Relaxed structures: Pm-3n Nb3Ge(100) on Pca21 ZrO2(100)

1 cell of Nb3Ge(100) on 1 of ZrO2(100), with [001] along [010]; the film is strained by −0.9% and −1.4% in the plane and +1.0% along its normal. The learned potential PET-MAD placed the film on the substrate, for up to three pairs of terminations. DFT then relaxed up to 6 Å on each side of the interface, with the rest of the substrate held and the rest of the film rigid, and the same atoms of each slab alone.

The interface (5 Ge, 15 Nb, 28 O and 14 Zr atoms), relaxed in r2SCAN+rVV10:
62
Lattice="5.0641 0 0 0 5.0854 0 0 0 43.2" pbc="T T F"
O 0.026 3.837 6.525
O 2.509 1.144 6.707
Zr 1.216 2.555 7.474
Zr 3.831 5.036 7.631
O 2.74 3.485 8.33
O 0.097 1.267 8.586
O 0.111 3.8 9.123
O 2.765 0.863 9.452
Zr 3.851 2.543 10.071
Zr 1.19 5.065 10.359
O 2.205 3.311 10.954
O 4.886 1.264 11.373
O 4.88 3.803 11.694
O 2.175 0.709 12.165
Zr 1.179 2.551 12.701
Zr 3.885 0.008 13.026
O 2.889 3.252 13.562
O 0.195 1.272 14.089
O 0.195 3.814 14.274
O 2.889 0.709 14.801
Zr 3.885 2.551 15.337
Zr 1.179 0.008 15.662
O 2.175 3.252 16.198
O 4.869 1.272 16.725
O 4.869 3.814 16.91
O 2.175 0.709 17.437
Zr 1.179 2.551 17.973
Zr 3.885 0.008 18.297
O 2.889 3.252 18.834
O 0.18 1.27 19.324
O 0.213 3.822 19.547
O 2.874 0.71 20.122
Zr 3.897 2.547 20.605
Zr 1.186 5.055 20.942
O 2.244 3.295 21.556
O 4.911 1.242 21.902
O 4.871 3.743 22.14
O 2.078 0.71 22.957
Zr 1.139 2.565 23.323
Zr 3.917 5.045 23.433
O 2.772 3.491 24.271
O 4.892 1.375 24.521
Nb 1.402 4.989 25.102
Nb 3.938 3.535 26.196
Nb 4.095 0.916 26.521
Ge 1.525 2.273 26.67
Nb 1.542 4.79 27.673
Nb 0.24 2.247 29.065
Nb 2.78 2.234 29.07
Ge 4.044 4.776 29.059
Nb 1.505 4.8 30.331
Nb 4.051 0.979 31.645
Ge 1.517 2.252 31.643
Nb 4.049 3.53 31.644
Nb 1.517 4.795 32.956
Nb 0.251 2.252 34.215
Nb 2.783 2.252 34.218
Ge 4.048 4.793 34.158
Nb 1.521 4.797 35.657
Nb 4.048 0.94 36.666
Ge 1.519 2.253 36.655
Nb 4.048 3.571 36.67

The strained slab of Pm-3n Nb3Ge(100) alone (5 Ge and 15 Nb atoms), relaxed in r2SCAN+rVV10:
20
Lattice="5.0641 0 0 0 5.0854 0 0 0 25.6" pbc="T T F"
Nb 1.525 4.799 7.108
Ge 1.527 2.258 8.284
Nb 4.06 0.951 8.394
Nb 4.059 3.567 8.395
Nb 1.529 4.802 9.535
Nb 0.266 2.259 10.874
Nb 2.791 2.259 10.875
Ge 4.061 4.802 10.937
Nb 1.528 4.801 12.192
Nb 4.062 0.985 13.48
Ge 1.528 2.257 13.478
Nb 4.06 3.536 13.479
Nb 1.529 4.801 14.791
Nb 0.262 2.258 16.05
Ge 4.059 4.799 15.993
Nb 2.795 2.258 16.053
Nb 1.532 4.803 17.492
Nb 4.059 0.946 18.501
Ge 1.53 2.259 18.49
Nb 4.059 3.576 18.505

The interface (5 Ge, 15 Nb, 28 O and 14 Zr atoms), relaxed in r2SCAN+rVV10:
62
Lattice="5.0641 0 0 0 5.0854 0 0 0 44.8" pbc="T T F"
O 0.026 3.837 6.961
O 2.509 1.144 7.143
Zr 1.216 2.555 7.91
Zr 3.831 5.036 8.066
O 2.74 3.485 8.765
O 0.097 1.267 9.022
O 0.111 3.8 9.559
O 2.765 0.863 9.888
Zr 3.851 2.543 10.507
Zr 1.19 5.065 10.795
O 2.205 3.311 11.39
O 4.886 1.264 11.808
O 4.88 3.803 12.13
O 2.175 0.709 12.601
Zr 1.179 2.551 13.137
Zr 3.885 0.008 13.461
O 2.889 3.252 13.997
O 0.195 1.272 14.525
O 0.195 3.814 14.709
O 2.889 0.709 15.237
Zr 3.885 2.551 15.773
Zr 1.179 0.008 16.097
O 2.175 3.252 16.633
O 4.869 1.272 17.161
O 4.869 3.814 17.345
O 2.175 0.709 17.873
Zr 1.179 2.551 18.409
Zr 3.885 0.008 18.733
O 2.889 3.252 19.269
O 0.183 1.275 19.784
O 0.184 3.822 19.999
O 2.87 0.718 20.511
Zr 3.877 2.549 21.044
Zr 1.183 5.082 21.378
O 2.16 3.248 21.858
O 4.857 1.253 22.4
O 4.832 3.827 22.694
O 2.162 0.67 23.206
Zr 1.153 2.501 23.588
Zr 3.906 0.054 24.092
O 2.769 3.3 24.576
O 0.044 1.514 25.132
Nb 1.415 3.013 26.381
Nb 3.973 2.982 26.361
Ge 2.647 0.413 26.617
Nb 0.133 0.459 27.349
Ge 0.133 2.987 28.933
Nb 2.668 4.263 28.945
Nb 2.675 1.727 28.951
Nb 0.133 0.447 30.14
Ge 2.668 0.452 31.495
Nb 1.397 2.99 31.495
Nb 3.936 2.997 31.494
Nb 0.136 0.45 32.806
Ge 0.132 2.992 34.021
Nb 2.665 1.725 34.099
Nb 2.664 4.264 34.1
Nb 0.134 0.451 35.462
Ge 2.664 0.454 36.65
Nb 1.348 2.996 36.618
Nb 3.98 2.997 36.612
Nb 0.129 0.453 37.886

The strained slab of Pm-3n Nb3Ge(100) alone (5 Ge and 15 Nb atoms), relaxed in r2SCAN+rVV10:
20
Lattice="5.0641 0 0 0 5.0854 0 0 0 25.6" pbc="T T F"
Ge 2.567 0.485 7.047
Nb 1.244 3.027 7.08
Nb 3.889 3.028 7.08
Nb 0.035 0.485 8.081
Nb 2.566 1.748 9.546
Nb 2.567 4.307 9.546
Ge 0.035 3.027 9.589
Nb 0.035 0.484 10.811
Ge 2.568 0.486 12.114
Nb 1.297 3.024 12.114
Nb 3.836 3.03 12.112
Nb 0.035 0.483 13.425
Ge 0.031 3.026 14.64
Nb 2.565 1.759 14.717
Nb 2.563 4.298 14.718
Nb 0.033 0.485 16.08
Nb 1.248 3.03 17.237
Nb 3.879 3.03 17.231
Ge 2.564 0.487 17.268
Nb 0.028 0.487 18.504
